Relaxed surfaces of BiGaO3 (Pcca)

Miller indices refer to the conventional cell with roughly a = 5.4 Å, b = 5.2 Å, c = 9.9 Å. A slab's termination, or an adsorbate's site, needn't be the most stable one. Unless it was free, the lattice is the bulk crystal's, which may come from another functional.

A (010) slab (12 Bi, 12 Ga and 36 O atoms), relaxed in r2SCAN+rVV10:
60
Lattice="5.4117 0 0 0 9.8562 0 0 0 29.8994" pbc="T T F"
Bi 4.063 3.781 7.614
Bi 4.055 8.709 7.614
O 3.393 0.666 8.282
O 2.142 4.01 8.284
O 4.724 5.594 8.282
O 0.564 8.938 8.284
O 5.001 2.793 9.277
O 3.117 7.721 9.277
Ga 1.291 3.508 9.791
Ga 1.415 8.436 9.791
Ga 3.871 1.37 9.878
Ga 4.247 6.298 9.878
O 2.447 2.316 10.631
O 0.259 7.244 10.631
O 4.905 0.51 11.125
O 3.213 5.438 11.125
O 0.529 4.502 11.16
O 2.177 9.431 11.16
Bi 1.313 1.114 12.374
Bi 4.07 3.811 12.385
Bi 1.393 6.042 12.374
Bi 4.047 8.739 12.385
O 3.246 0.521 13.518
O 4.872 5.449 13.518
O 2.187 4.324 13.559
O 0.518 9.252 13.559
O 5.193 2.624 14.262
O 2.925 7.552 14.262
Ga 1.271 3.521 14.936
Ga 1.435 8.449 14.936
Ga 3.976 1.408 14.964
Ga 4.141 6.336 14.964
O 2.487 2.304 15.637
O 0.219 7.232 15.637
O 4.893 0.604 16.34
O 3.224 5.533 16.34
O 0.54 4.407 16.382
O 2.166 9.335 16.382
Bi 1.364 1.117 17.515
Bi 4.019 3.814 17.526
Bi 1.342 6.045 17.515
Bi 4.098 8.742 17.526
O 3.235 0.426 18.739
O 4.883 5.354 18.739
O 2.199 4.418 18.774
O 0.507 9.346 18.774
O 5.153 2.612 19.268
O 2.964 7.54 19.268
Ga 1.165 3.558 20.021
Ga 1.541 8.486 20.021
Ga 3.997 1.42 20.108
Ga 4.121 6.348 20.108
O 2.295 2.135 20.622
O 0.411 7.064 20.622
O 4.848 0.918 21.616
O 0.687 4.262 21.618
O 3.27 5.846 21.616
O 2.019 9.19 21.618
Bi 1.357 1.147 22.285
Bi 1.349 6.075 22.285

A (001) slab (8 Bi, 8 Ga and 24 O atoms), relaxed in r2SCAN+rVV10:
40
Lattice="5.1465 0 0 0 5.4117 0 0 0 34.1723" pbc="T T F"
O 1.757 2.997 7.367
Bi 0.273 4.097 8.368
Ga 2.447 2.016 8.711
O 4.245 2.157 9.015
O 1.524 0.513 9.29
O 1.539 3.227 9.991
O 4.279 4.817 10.467
Bi 0.106 1.294 10.789
Ga 2.702 4.146 11.124
O 3.261 2.687 12.164
O 1.835 5.409 12.166
Ga 2.625 1.314 13.245
Bi 0.052 3.954 13.5
O 4.065 0.455 14.011
O 1.288 2.124 14.212
O 4.018 3.133 15.136
O 1.251 4.807 15.116
Bi 0.055 1.241 15.737
Ga 2.572 3.878 16.008
O 1.867 2.497 17.044
O 3.28 5.203 17.128
Ga 2.575 1.172 18.165
Bi 5.092 3.947 18.435
O 1.128 0.427 19.036
O 3.896 2.101 19.056
O 3.858 4.83 19.961
O 1.082 3.161 20.161
Bi 5.094 1.248 20.673
Ga 2.522 4.019 20.928
O 3.311 2.703 22.007
O 1.886 5.393 22.008
Ga 2.445 1.441 23.049
Bi 5.041 4 23.383
O 0.868 2.111 23.705
O 3.608 0.521 24.181
O 3.622 3.219 24.883
O 0.902 4.863 25.158
Ga 2.699 4.722 25.461
Bi 4.874 1.391 25.804
O 3.389 0.291 26.805

A (101) slab (12 Bi, 12 Ga and 36 O atoms), relaxed in r2SCAN+rVV10:
60
Lattice="5.1465 0 0 0 11.2441 0 0 0 28.275" pbc="T T F"
O 3.4 2.356 7.108
O 1.423 7.365 7.655
Bi 0.17 8.977 7.838
Ga 2.65 3.553 8.216
Bi 4.802 1.429 8.272
O 0.878 3.442 8.513
O 3.32 5.211 8.473
O 3.558 10.943 8.595
Ga 2.587 6.841 8.914
O 4.056 7.95 9.149
O 1.108 9.472 9.68
O 3.697 2.81 9.827
Bi 5.126 4.778 9.966
Ga 2.57 10.573 10.071
O 1.878 6.637 10.618
O 1.764 0.83 10.775
Bi 5.088 8.276 11.243
Ga 2.514 2.442 11.285
O 3.757 9.97 11.361
O 1.072 3.567 11.47
O 3.827 4.924 11.944
Ga 2.556 6.2 12.3
Bi 5.116 0.306 12.413
O 1.104 9.662 12.547
O 3.294 2.209 12.948
O 3.313 7.737 13.034
Bi 5.107 3.984 13.428
O 1.116 5.847 13.373
Ga 2.597 9.37 13.612
O 3.938 10.562 14.036
O 1.208 0.682 14.239
Ga 2.549 1.874 14.663
Bi 0.04 7.26 14.847
O 4.031 5.397 14.902
O 1.834 3.507 15.241
O 1.852 9.035 15.327
O 4.042 1.582 15.728
Bi 0.031 10.938 15.862
Ga 2.59 5.045 15.975
O 1.32 6.32 16.331
O 4.074 7.678 16.805
O 1.39 1.274 16.914
Bi 0.059 2.969 17.032
Ga 2.632 8.803 16.99
O 3.382 10.414 17.5
O 3.269 4.607 17.657
Ga 2.576 0.671 18.204
Bi 0.02 6.467 18.309
O 1.449 8.434 18.448
O 4.039 1.772 18.595
O 1.091 3.295 19.126
Ga 2.56 4.403 19.361
O 1.588 0.301 19.68
O 1.826 6.034 19.802
O 4.268 7.802 19.762
Bi 0.345 9.815 20.003
Ga 2.497 7.691 20.059
Bi 4.976 2.267 20.437
O 3.723 3.879 20.62
O 1.747 8.888 21.167

A (010) slab (16 Bi, 16 Ga and 48 O atoms), relaxed in r2SCAN+rVV10 with the first 28 atoms held:
80
Lattice="5.4117 0 0 0 9.8562 0 0 0 35.0459" pbc="T T F"
O 0 2.464 14.235
O 2.706 7.392 14.235
Ga 4.059 1.386 14.95
Ga 1.353 3.542 14.95
Ga 4.059 6.314 14.95
Ga 1.353 8.47 14.95
O 2.706 2.464 15.664
O 0 7.392 15.664
O 4.898 0.503 16.335
O 0.513 4.425 16.335
O 3.219 5.431 16.335
O 2.193 9.354 16.335
Bi 1.353 1.122 17.523
Bi 4.059 3.806 17.523
Bi 1.353 6.05 17.523
Bi 4.059 8.734 17.523
O 3.219 0.503 18.71
O 2.193 4.425 18.71
O 4.898 5.431 18.71
O 0.513 9.354 18.71
O 0 2.464 19.382
O 2.706 7.392 19.382
Ga 4.059 1.386 20.096
Ga 1.353 3.542 20.096
Ga 4.059 6.314 20.096
Ga 1.353 8.47 20.096
O 2.706 2.464 20.811
O 0 7.392 20.811
Bi 4.083 3.779 7.604
Bi 4.035 8.707 7.604
O 3.362 0.655 8.287
O 2.162 4.021 8.269
O 4.755 5.583 8.287
O 0.544 8.95 8.269
O 5.036 2.76 9.247
O 3.081 7.688 9.247
Ga 1.304 3.519 9.775
Ga 1.401 8.447 9.775
Ga 3.871 1.371 9.867
Ga 4.246 6.3 9.867
O 2.504 2.381 10.632
O 0.202 7.309 10.632
O 4.89 0.506 11.13
O 0.511 4.521 11.12
O 3.227 5.434 11.13
O 2.195 9.449 11.12
Bi 1.319 1.135 12.379
Bi 4.081 3.833 12.353
Bi 1.387 6.063 12.379
Bi 4.037 8.761 12.353
O 3.233 0.52 13.543
O 2.196 4.352 13.526
O 4.885 5.448 13.543
O 0.51 9.28 13.526
O 4.902 0.576 21.52
O 0.527 4.408 21.502
O 3.216 5.505 21.52
O 2.179 9.336 21.502
Bi 1.375 1.095 22.692
Bi 4.025 3.793 22.667
Bi 1.331 6.023 22.692
Bi 4.092 8.722 22.667
O 3.216 0.407 23.926
O 2.185 4.422 23.916
O 4.901 5.335 23.926
O 0.521 9.35 23.916
O 5.21 2.547 24.414
O 2.907 7.475 24.414
Ga 1.165 3.557 25.179
Ga 1.541 8.485 25.179
Ga 4.01 1.409 25.27
Ga 4.107 6.337 25.27
O 2.33 2.168 25.799
O 0.375 7.096 25.799
O 4.868 0.907 26.777
O 0.656 4.273 26.758
O 3.249 5.835 26.777
O 2.05 9.201 26.758
Bi 1.377 1.149 27.441
Bi 1.329 6.077 27.441
